Relaxed structures from a DFT study of a regular O atom near the interface of amorphous Al2O3 on ZnO(11-20)

They can include metastable forms and reference structures, such as a clean host or a free molecule. Learned potentials proposed many of the starting structures, and made any amorphous part.

A reaction's end (Al50HO139Zn64, charge +1), relaxed in r2SCAN:
254
Lattice="11.2082 0 0 0 10.4233 0 0 0 24.4161" pbc="T T T"
Zn 7.521 2.726 0.259
O 3.936 7.184 0.52
O 9.684 1.759 0.599
Zn 3.823 5.184 0.623
O 7.561 10.078 0.599
Zn 9.553 10.228 0.611
O 7.545 4.64 0.694
Zn 1.863 2.64 0.806
O 1.866 4.638 0.762
Zn 1.985 7.929 0.789
Zn 7.629 7.961 0.829
O 1.994 9.829 0.819
Zn 3.738 0.092 0.941
O 3.779 2.1 0.852
O 9.463 7.301 0.855
Zn 9.303 5.269 0.953
O 6.723 2.101 2.19
Zn 6.727 0.145 2.309
Zn 10.343 2.535 2.269
O 4.729 4.663 2.286
Zn 6.634 5.224 2.252
Zn 4.82 7.822 2.26
O 4.875 9.81 2.34
O 1.035 1.977 2.396
Zn 4.881 2.697 2.4
O 10.405 4.532 2.379
O 1.118 7.192 2.448
O 6.676 7.22 2.361
Zn 10.473 7.83 2.446
O 10.379 9.785 2.361
Zn 1.029 10.412 2.364
Zn 1.032 5.241 2.471
O 3.904 1.967 3.946
O 9.471 1.967 3.941
Zn 7.613 2.629 3.852
O 7.584 4.601 3.913
O 3.905 7.211 3.913
O 7.61 9.796 3.904
Zn 2.027 2.571 3.986
O 2.025 4.551 4
Zn 3.871 5.234 3.95
Zn 9.457 5.173 4.001
O 9.482 7.154 4.013
Zn 2.042 7.841 4.039
Zn 7.617 7.811 3.971
O 2.026 9.809 3.996
Zn 3.902 10.407 3.959
Zn 9.476 10.413 3.978
O 6.711 1.952 5.506
Zn 10.43 2.557 5.549
O 4.823 4.559 5.546
Zn 6.691 5.188 5.539
Zn 6.707 10.395 5.543
O 1.091 1.94 5.605
Zn 4.845 2.579 5.556
O 10.431 4.537 5.596
Zn 1.083 5.173 5.604
O 1.097 7.151 5.64
O 6.698 7.164 5.601
Zn 4.835 7.788 5.554
Zn 10.432 7.776 5.611
O 4.84 9.762 5.563
O 10.422 9.755 5.595
Zn 1.08 10.387 5.606
Zn 7.659 2.536 7.119
O 7.649 4.515 7.133
O 3.912 1.922 7.167
O 9.525 1.907 7.192
Zn 2.043 2.54 7.21
O 2.041 4.519 7.201
Zn 9.513 5.134 7.224
Zn 3.901 5.155 7.168
O 3.906 7.132 7.186
O 9.509 7.114 7.234
Zn 7.644 7.759 7.209
O 2.032 9.73 7.215
O 7.644 9.732 7.155
Zn 3.899 10.367 7.166
Zn 9.508 10.351 7.235
Zn 2.039 7.755 7.251
Zn 6.726 5.134 8.731
O 6.75 1.885 8.76
Zn 4.891 2.529 8.751
Zn 10.469 2.49 8.8
O 4.86 4.51 8.779
O 10.454 4.473 8.848
Zn 1.1 5.114 8.799
Zn 4.853 7.743 8.791
Zn 10.459 7.731 8.826
O 4.853 9.712 8.766
Zn 1.091 10.332 8.824
Zn 6.727 10.327 8.786
O 1.135 1.888 8.851
O 1.121 7.091 8.904
O 6.721 7.109 8.859
O 10.439 9.703 8.867
Zn 7.722 2.478 10.338
O 7.671 4.463 10.313
Zn 3.885 10.328 10.35
O 9.585 1.816 10.447
O 3.987 1.888 10.371
O 2.084 4.444 10.377
Zn 3.936 5.119 10.377
O 9.558 7.047 10.446
O 3.927 7.095 10.432
O 2.015 9.681 10.432
O 7.697 9.66 10.36
Zn 2.117 2.435 10.454
Zn 9.537 5.063 10.48
Zn 2.069 7.723 10.486
Zn 7.691 7.699 10.451
Zn 9.57 10.236 10.567
Zn 6.751 5.082 11.934
O 4.916 9.721 11.912
O 6.769 1.794 11.996
Zn 10.612 2.353 12.013
Zn 4.873 2.476 12.026
Zn 1.216 4.876 12.016
Zn 4.862 7.739 12.049
O 10.518 4.366 12.143
O 4.864 4.499 12.056
Zn 10.437 7.602 12.104
Zn 6.808 10.189 12.052
O 1.293 1.809 12.172
O 6.71 7.052 12.217
O 10.517 9.572 12.243
Zn 1.174 10.252 12.166
O 1.188 7.032 12.38
O 7.903 4.1 13.111
O 9.19 6.497 13.233
O 8.071 9.238 13.188
O 2.66 9.42 13.2
O 3.737 1.625 13.364
O 9.29 1.581 13.413
Al 7.699 2.405 13.387
O 2.439 4.204 13.406
O 3.772 6.794 13.426
Al 4.155 10.336 13.49
Al 9.474 4.793 13.612
Al 4.009 5.03 13.573
H 0.651 6.034 13.646
Al 7.804 7.547 13.582
Al 2.323 7.783 13.631
Al 2.188 2.389 13.823
Al 9.566 9.921 13.955
O 0.576 2.918 14.416
O 0.272 5.699 14.491
O 5.528 9.982 14.452
O 11.077 0.288 14.609
O 6.757 2.006 14.804
Al 10.376 1.982 14.841
O 4.923 4.261 14.853
O 9.897 8.341 14.931
O 9.521 3.79 15.086
O 1.398 8.209 15.149
O 7.447 7.314 15.317
Al 6.766 0.282 15.391
Al 1.327 4.341 15.381
Al 11.172 7.23 15.384
O 8.533 0.013 15.504
O 2.418 0.5 15.644
Al 1 9.96 15.732
O 2.554 3.032 15.79
O 2.738 5.579 15.751
Al 6.176 3.236 15.947
Al 3.818 4.2 16.28
O 6.873 4.869 16.265
O 4.936 7.748 16.337
Al 8.864 7.726 16.337
Al 6.236 6.52 16.444
O 10.118 1.854 16.598
O 10.245 6.641 16.726
Al 9.968 3.607 16.797
Al 3.186 1.549 16.865
O 4.678 2.721 16.941
O 0.359 4.404 16.898
Al 3.423 6.786 17.01
O 6.316 0.106 17.076
Al 9.435 0.198 17.086
O 11.107 9.777 17.219
O 7.297 2.761 17.345
O 4.589 5.432 17.473
Al 5.012 9.15 17.632
O 1.69 6.87 17.738
O 8.703 8.842 17.673
O 3.889 0.071 17.815
Al 7.442 4.576 17.919
O 7.251 6.652 17.948
Al 0.163 5.932 18.057
Al 7.026 1.286 18.239
O 9.204 4.454 18.172
O 2.159 1.648 18.425
O 3.862 7.915 18.438
O 8.677 0.762 18.626
O 2.79 4.207 18.857
Al 7.585 8.142 18.882
Al 11.092 9.068 18.881
Al 1.332 3.084 19.124
Al 4.518 4.539 19.051
O 6.128 9.138 19.146
Al 2.824 0.182 19.198
O 6.277 4.211 19.235
O 10.677 7.343 19.165
Al 2.339 7.699 19.175
O 1.62 9.293 19.32
O 10.873 2.409 19.387
O 0.395 4.769 19.442
Al 9.968 3.966 19.777
O 6.278 1.51 19.919
Al 9.682 1.284 20.103
O 10.371 9.972 20.214
O 8.639 2.798 20.319
Al 6.968 3.164 20.536
O 2.168 6.672 20.504
O 8.135 7.758 20.5
Al 5.721 10.291 20.459
Al 2.332 4.842 20.692
Al 9.778 6.991 20.687
O 3.914 10.341 20.651
O 4.196 4.766 20.791
O 1.798 3.068 20.879
O 9.47 5.253 20.925
O 6.873 4.41 21.818
O 11.031 7.663 21.792
O 6.641 9.68 21.841
O 1.38 0.195 22.037
O 10.139 1.201 21.986
Al 10.877 9.953 21.98
Al 5.282 5.109 22.124
Al 7.095 7.812 22.125
Al 1.651 2 22.218
O 5.451 6.869 22.15
Al 1.598 7.119 22.169
Al 3.136 10.14 22.345
O 1.833 5.296 22.381
Al 8.645 4.964 22.53
O 2.928 8.301 22.54
O 3.302 1.6 22.73
O 8.487 6.824 22.778
O 8.774 3.314 23.117
Al 10.116 2.291 23.385
Al 4.573 7.948 23.416
O 0.672 2.813 23.501
O 4.62 4.192 23.511
O 10.168 9.247 23.465
O 6.125 1.597 23.632
O 10.293 5.338 23.608
Al 10.227 7.386 23.576
O 4.515 9.834 23.578
Al 6.361 10.188 23.614
Al 4.555 2.416 23.681
Al 0.836 5.082 23.781
O 6.389 8.272 23.814
O 0.871 7 23.935

A reaction's end (Al50HO139Zn64, charge +1), relaxed in r2SCAN:
254
Lattice="11.2082 0 0 0 10.4233 0 0 0 24.4161" pbc="T T T"
Zn 7.549 2.723 0.267
O 3.948 7.185 0.513
O 9.683 1.761 0.593
Zn 3.834 5.185 0.633
O 7.575 10.078 0.608
Zn 9.567 10.225 0.604
O 7.56 4.633 0.703
O 3.789 2.1 0.848
Zn 1.872 2.642 0.815
O 1.874 4.64 0.774
O 9.475 7.301 0.842
Zn 1.998 7.931 0.8
Zn 7.641 7.961 0.839
O 2.001 9.832 0.817
Zn 3.745 0.093 0.941
Zn 9.316 5.272 0.948
O 6.725 2.099 2.188
Zn 6.733 0.145 2.317
Zn 10.348 2.535 2.268
O 4.733 4.662 2.297
Zn 6.643 5.216 2.26
Zn 4.828 7.819 2.266
O 4.881 9.809 2.338
O 1.04 1.979 2.402
Zn 4.884 2.696 2.407
O 10.41 4.533 2.379
O 1.125 7.189 2.445
O 6.683 7.214 2.359
Zn 10.48 7.827 2.443
O 10.387 9.783 2.354
Zn 1.036 10.413 2.367
Zn 1.038 5.237 2.493
O 3.9 1.966 3.946
O 9.472 1.963 3.933
Zn 7.613 2.626 3.856
O 7.585 4.598 3.925
O 3.907 7.207 3.908
O 7.613 9.789 3.904
Zn 2.023 2.57 4.006
O 2.022 4.551 4.028
Zn 3.87 5.23 3.966
Zn 9.459 5.168 4.01
O 9.486 7.148 4.002
Zn 2.043 7.838 4.044
Zn 7.62 7.804 3.975
O 2.026 9.808 3.998
Zn 3.902 10.405 3.959
Zn 9.479 10.408 3.973
O 6.7 1.945 5.498
Zn 10.426 2.554 5.545
Zn 6.704 10.388 5.542
O 1.088 1.942 5.626
Zn 4.834 2.576 5.567
O 10.426 4.532 5.608
O 4.812 4.557 5.568
Zn 1.082 5.164 5.647
Zn 6.685 5.179 5.554
O 1.097 7.144 5.635
O 6.694 7.156 5.594
Zn 4.833 7.783 5.556
Zn 10.432 7.767 5.606
O 10.423 9.747 5.585
O 4.837 9.758 5.56
Zn 1.078 10.387 5.611
Zn 7.643 2.526 7.116
O 7.641 9.721 7.149
O 3.894 1.919 7.169
O 9.509 1.895 7.173
O 7.635 4.505 7.153
Zn 9.504 5.123 7.244
Zn 3.885 5.153 7.194
O 3.901 7.13 7.178
O 9.502 7.101 7.218
Zn 7.64 7.747 7.207
O 2.021 9.733 7.22
Zn 9.506 10.337 7.228
Zn 3.889 10.364 7.162
Zn 2.027 2.539 7.251
O 2.022 4.518 7.259
Zn 2.032 7.754 7.251
O 6.705 1.872 8.738
Zn 4.845 2.526 8.769
Zn 10.466 2.486 8.768
O 4.824 4.507 8.82
Zn 6.698 5.119 8.752
O 6.71 7.093 8.843
Zn 4.846 7.738 8.789
Zn 10.462 7.701 8.811
O 4.838 9.71 8.762
O 10.445 9.678 8.848
Zn 6.713 10.313 8.776
Zn 1.087 10.354 8.833
O 1.133 1.911 8.911
O 10.441 4.462 8.87
Zn 1.101 5.094 8.894
O 1.121 7.079 8.883
Zn 7.684 2.474 10.3
O 7.652 4.453 10.336
O 7.678 9.627 10.346
Zn 3.867 10.343 10.337
O 9.527 1.762 10.362
O 3.929 1.902 10.388
Zn 3.874 5.112 10.417
O 9.545 7.006 10.417
O 3.929 7.087 10.415
Zn 7.676 7.66 10.446
O 2.01 9.695 10.429
O 2.008 4.493 10.547
Zn 9.535 5.018 10.524
Zn 2.069 7.733 10.46
Zn 9.55 10.183 10.533
Zn 2.059 2.49 10.579
Zn 10.562 2.232 11.899
O 4.915 9.696 11.882
O 6.744 1.815 11.961
Zn 4.841 2.478 12.026
Zn 6.734 5.075 11.967
Zn 4.843 7.703 12.048
Zn 6.803 10.198 12.022
O 4.831 4.488 12.097
Zn 10.456 7.576 12.051
O 10.529 4.243 12.194
Zn 1.164 5.097 12.242
O 6.705 7.048 12.207
O 1.2 7.143 12.233
O 10.477 9.55 12.232
Zn 1.163 10.22 12.164
O 1.244 1.762 12.258
O 7.919 4.156 13.159
O 9.211 6.51 13.187
O 8.007 9.254 13.219
O 2.661 9.41 13.235
O 9.249 1.599 13.342
Al 7.677 2.452 13.337
O 3.777 1.594 13.391
O 3.701 6.758 13.398
Al 4.184 10.294 13.448
H 0.282 3.264 13.607
O 2.386 4.146 13.553
Al 3.962 5.004 13.606
Al 7.811 7.534 13.576
Al 2.249 7.758 13.591
Al 9.554 4.827 13.659
Al 9.539 9.853 13.941
Al 2.256 2.199 14.087
O 0.517 2.837 14.449
O 0.21 5.599 14.389
O 5.529 9.965 14.451
O 11.016 0.266 14.58
O 6.716 2.014 14.739
Al 10.169 1.874 14.881
O 4.916 4.278 14.896
O 9.771 8.322 14.96
O 9.505 3.706 15.097
O 1.277 8.18 15.078
Al 11.04 7.121 15.2
Al 6.786 0.295 15.342
Al 1.382 4.506 15.306
O 7.425 7.213 15.266
O 8.588 0.181 15.49
O 2.287 0.676 15.492
Al 0.964 9.93 15.662
O 2.512 3.076 15.827
O 2.789 5.629 15.771
Al 6.123 3.208 15.901
Al 3.806 4.222 16.334
O 4.935 7.731 16.334
O 6.871 4.807 16.373
Al 6.252 6.49 16.458
Al 8.774 7.618 16.456
O 10.22 1.859 16.654
O 10.258 6.611 16.7
Al 10.107 3.62 16.769
Al 3.148 1.566 16.854
O 4.645 2.705 16.931
O 0.45 4.443 16.867
O 6.328 0.02 17.023
Al 3.467 6.811 17.034
Al 9.503 0.206 17.105
O -0.001 9.823 17.211
O 7.238 2.572 17.28
O 4.63 5.449 17.506
Al 5.04 9.142 17.594
O 3.821 0.02 17.689
O 8.865 8.933 17.671
O 1.765 6.898 17.763
O 7.388 6.951 17.771
Al 7.494 4.216 17.888
Al 0.227 5.968 18.012
O 9.222 4.348 18.133
Al 7.014 1.146 18.257
O 2.185 1.651 18.431
O 3.941 7.931 18.492
O 8.694 0.766 18.647
Al 11.125 9.067 18.846
O 2.842 4.201 18.862
Al 7.677 8.307 18.871
Al 1.365 3.1 19.135
Al 4.569 4.537 19.064
O 10.714 7.344 19.141
O 6.184 9.255 19.14
Al 2.844 0.161 19.16
O 6.329 4.162 19.222
Al 2.402 7.705 19.206
O 1.651 9.283 19.337
O 10.92 2.403 19.427
O 0.41 4.771 19.387
Al 10.004 3.964 19.76
O 6.293 1.51 19.937
Al 9.713 1.282 20.114
O 10.409 9.969 20.198
O 8.666 2.803 20.313
O 2.207 6.657 20.515
O 8.17 7.798 20.479
Al 5.731 10.314 20.5
Al 6.998 3.144 20.567
O 3.927 10.349 20.625
Al 2.399 4.842 20.72
Al 9.807 7.001 20.658
O 4.255 4.761 20.799
O 1.836 3.091 20.889
O 9.499 5.262 20.897
O 6.905 4.416 21.817
O 11.058 7.665 21.778
O 6.665 9.687 21.854
O 1.398 0.203 22.037
O 10.142 1.185 21.986
Al 10.9 9.944 21.968
Al 5.323 5.115 22.145
O 5.477 6.876 22.145
Al 7.122 7.821 22.12
Al 1.677 2.006 22.217
Al 1.621 7.122 22.172
Al 3.151 10.145 22.336
O 1.877 5.3 22.402
Al 8.686 4.969 22.51
O 2.95 8.308 22.526
O 3.332 1.604 22.715
O 8.51 6.825 22.755
O 8.803 3.321 23.104
Al 10.133 2.285 23.38
Al 4.592 7.952 23.415
O 0.69 2.799 23.5
O 4.646 4.196 23.52
O 10.185 9.245 23.455
O 6.147 1.6 23.627
O 10.316 5.345 23.597
Al 10.243 7.389 23.566
O 4.532 9.838 23.571
Al 6.379 10.188 23.628
Al 4.576 2.418 23.685
Al 0.859 5.099 23.791
O 6.409 8.271 23.815
O 0.89 7.01 23.93

A reaction's end (Al50HO139Zn64, charge +1), relaxed in r2SCAN:
254
Lattice="11.2082 0 0 0 10.4233 0 0 0 24.4161" pbc="T T T"
Zn 7.566 2.715 0.262
O 3.956 7.184 0.52
O 9.657 1.758 0.589
Zn 3.841 5.184 0.639
O 7.577 10.076 0.617
Zn 9.564 10.224 0.606
O 7.566 4.622 0.71
O 3.79 2.099 0.846
Zn 1.873 2.639 0.798
O 1.88 4.648 0.785
Zn 2.015 7.939 0.818
O 2.008 9.838 0.806
Zn 3.753 0.095 0.946
Zn 9.317 5.275 0.942
O 9.478 7.306 0.851
Zn 7.644 7.963 0.853
O 6.715 2.094 2.184
Zn 6.726 0.143 2.318
Zn 10.338 2.535 2.255
O 4.73 4.66 2.306
Zn 6.64 5.208 2.257
Zn 4.827 7.813 2.276
O 4.879 9.8 2.344
O 1.027 1.975 2.376
Zn 4.881 2.694 2.403
O 10.406 4.531 2.377
O 1.125 7.187 2.449
O 6.679 7.205 2.363
O 10.388 9.779 2.351
Zn 1.034 10.412 2.353
Zn 1.031 5.236 2.497
Zn 10.481 7.825 2.452
Zn 7.598 2.621 3.848
O 3.888 1.957 3.933
O 9.451 1.954 3.907
O 7.572 4.591 3.928
O 3.897 7.2 3.914
O 7.605 9.778 3.901
Zn 2.016 2.567 3.961
O 2.014 4.545 4.027
Zn 3.862 5.225 3.969
Zn 9.444 5.162 3.998
O 9.476 7.141 4.003
Zn 7.611 7.796 3.98
O 2.019 9.794 3.981
Zn 3.89 10.396 3.955
Zn 9.467 10.402 3.961
Zn 2.034 7.828 4.056
O 1.055 1.918 5.547
O 6.676 1.935 5.482
Zn 10.4 2.543 5.517
Zn 6.663 5.173 5.548
Zn 6.687 10.379 5.531
Zn 4.817 2.565 5.552
O 4.794 4.544 5.574
O 10.406 4.52 5.596
Zn 1.058 5.159 5.633
O 1.077 7.133 5.642
O 6.677 7.147 5.596
Zn 4.815 7.776 5.564
Zn 10.413 7.756 5.612
O 4.822 9.749 5.558
O 10.406 9.733 5.572
Zn 1.061 10.366 5.59
O 9.465 1.883 7.128
Zn 1.999 2.542 7.134
Zn 7.61 2.52 7.101
O 7.616 9.71 7.14
O 3.862 1.909 7.151
O 1.995 4.513 7.247
O 7.604 4.498 7.152
Zn 3.861 5.136 7.196
Zn 9.475 5.107 7.222
O 3.882 7.109 7.181
O 9.478 7.085 7.223
Zn 7.615 7.739 7.212
O 2.01 9.69 7.185
Zn 9.479 10.33 7.203
Zn 3.863 10.35 7.153
Zn 2.011 7.717 7.271
O 1.046 1.833 8.704
O 6.659 1.868 8.714
Zn 4.817 2.532 8.741
Zn 10.4 2.469 8.738
Zn 6.658 5.118 8.739
O 4.814 9.69 8.748
O 10.411 4.447 8.847
O 4.787 4.507 8.837
O 6.677 7.088 8.85
Zn 4.804 7.719 8.798
Zn 10.441 7.679 8.813
O 10.409 9.652 8.818
Zn 1.058 10.279 8.791
Zn 6.681 10.311 8.755
Zn 1.071 5.077 8.895
O 1.103 7.06 8.923
Zn 2.08 2.353 10.25
O 9.386 1.75 10.284
Zn 7.573 2.493 10.302
O 7.616 4.471 10.331
O 7.637 9.618 10.325
Zn 3.858 10.3 10.332
O 3.954 1.865 10.379
Zn 3.814 5.117 10.438
O 9.53 7.034 10.446
O 3.879 7.091 10.436
Zn 7.658 7.66 10.437
O 1.994 9.682 10.408
O 2.01 4.365 10.474
Zn 9.514 5.047 10.48
Zn 9.511 10.181 10.484
Zn 1.993 7.699 10.555
O 1.043 1.868 11.855
Zn 10.355 2.217 11.854
Zn 6.67 5.084 11.935
O 4.91 9.713 11.895
O 6.676 1.803 11.997
Zn 4.749 2.54 12.046
Zn 4.842 7.721 12.029
Zn 6.802 10.197 12.006
O 10.412 4.246 12.129
O 4.782 4.541 12.126
Zn 10.439 7.639 12.08
Zn 1.144 10.335 12.11
Zn 1.181 3.973 12.218
O 6.689 7.055 12.229
O 10.458 9.646 12.184
O 1.161 7.293 12.384
O 7.796 4.106 13.147
O 9.178 6.498 13.212
O 8.039 9.265 13.183
O 2.635 9.564 13.234
O 3.711 1.635 13.426
O 9.221 1.574 13.412
Al 7.618 2.401 13.379
O 3.744 6.868 13.448
Al 4.198 10.354 13.444
Al 9.395 4.782 13.533
H 0.758 6.078 13.46
O 2.481 4.164 13.634
Al 7.805 7.565 13.566
Al 2.318 7.907 13.612
Al 3.981 5.099 13.686
Al 9.561 9.97 13.886
Al 2.36 2.203 14.425
O 0.688 2.859 14.427
O 0.418 5.778 14.351
O 5.512 9.992 14.477
O 11.08 0.331 14.562
O 6.753 1.999 14.836
Al 10.396 2.034 14.774
O 9.964 8.392 14.817
O 4.942 4.255 14.913
O 9.589 3.811 14.998
O 1.446 8.3 15.181
Al 1.415 4.447 15.279
Al 0.021 7.26 15.263
O 7.518 7.376 15.331
Al 6.771 0.273 15.406
O 8.544 10.403 15.522
O 2.352 0.731 15.646
O 2.856 5.646 15.745
Al 0.992 10.023 15.705
O 2.566 3.121 16.014
Al 6.208 3.263 15.964
O 6.909 4.906 16.27
Al 8.969 7.87 16.261
Al 3.879 4.263 16.375
O 5.015 7.773 16.385
O 10.132 1.915 16.543
Al 6.339 6.575 16.466
O 10.32 6.745 16.648
Al 10.023 3.681 16.718
O 0.382 4.521 16.762
Al 3.242 1.611 17.025
O 4.726 2.744 17.011
Al 3.492 6.829 17.035
O 6.325 0.134 17.1
Al 9.471 0.279 17.071
O 11.135 9.848 17.201
O 7.327 2.792 17.349
O 4.62 5.464 17.553
O 1.757 6.871 17.736
O 8.763 8.854 17.691
Al 5.057 9.17 17.663
O 3.867 0.055 17.793
Al 7.478 4.612 17.931
Al 0.205 5.964 17.983
O 7.265 6.638 18.011
O 9.249 4.479 18.118
Al 7.059 1.321 18.247
O 2.216 1.654 18.542
O 3.889 7.959 18.472
O 8.714 0.799 18.613
Al 11.097 9.083 18.849
O 2.85 4.202 18.934
Al 7.64 8.143 18.889
Al 4.575 4.557 19.108
O 10.72 7.349 19.131
Al 2.849 0.139 19.237
Al 1.371 3.113 19.191
Al 2.356 7.686 19.186
O 6.182 9.151 19.158
O 6.327 4.218 19.259
O 0.411 4.767 19.34
O 1.627 9.279 19.319
O 10.922 2.409 19.394
Al 10.007 3.981 19.726
O 6.322 1.52 19.935
Al 9.721 1.298 20.105
O 10.391 9.979 20.196
O 8.683 2.821 20.298
O 2.2 6.658 20.518
O 8.194 7.774 20.509
Al 5.778 10.296 20.476
Al 7.018 3.175 20.553
Al 9.837 7.001 20.661
O 3.967 10.325 20.655
Al 2.429 4.849 20.766
O 4.267 4.764 20.849
O 1.794 3.125 20.947
O 9.534 5.264 20.901
O 6.936 4.423 21.832
O 11.075 7.689 21.778
O 6.691 9.685 21.855
O 1.418 0.188 22.014
O 10.166 1.195 21.976
Al 10.905 9.944 21.962
Al 7.143 7.817 22.133
Al 1.678 1.989 22.235
Al 5.355 5.115 22.175
O 5.498 6.875 22.16
Al 1.637 7.144 22.178
Al 3.178 10.143 22.35
O 1.908 5.331 22.439
Al 8.712 4.971 22.509
O 2.972 8.31 22.536
O 3.342 1.6 22.716
O 8.528 6.821 22.779
O 8.83 3.329 23.106
Al 10.146 2.278 23.383
Al 4.611 7.95 23.424
O 0.701 2.746 23.531
O 4.672 4.192 23.542
O 10.181 9.256 23.452
O 6.161 1.598 23.629
O 10.339 5.354 23.607
Al 10.242 7.404 23.575
O 4.55 9.837 23.587
Al 6.394 10.189 23.626
Al 4.588 2.414 23.688
Al 0.878 5.157 23.82
O 6.425 8.272 23.821
O 0.892 7.045 23.94
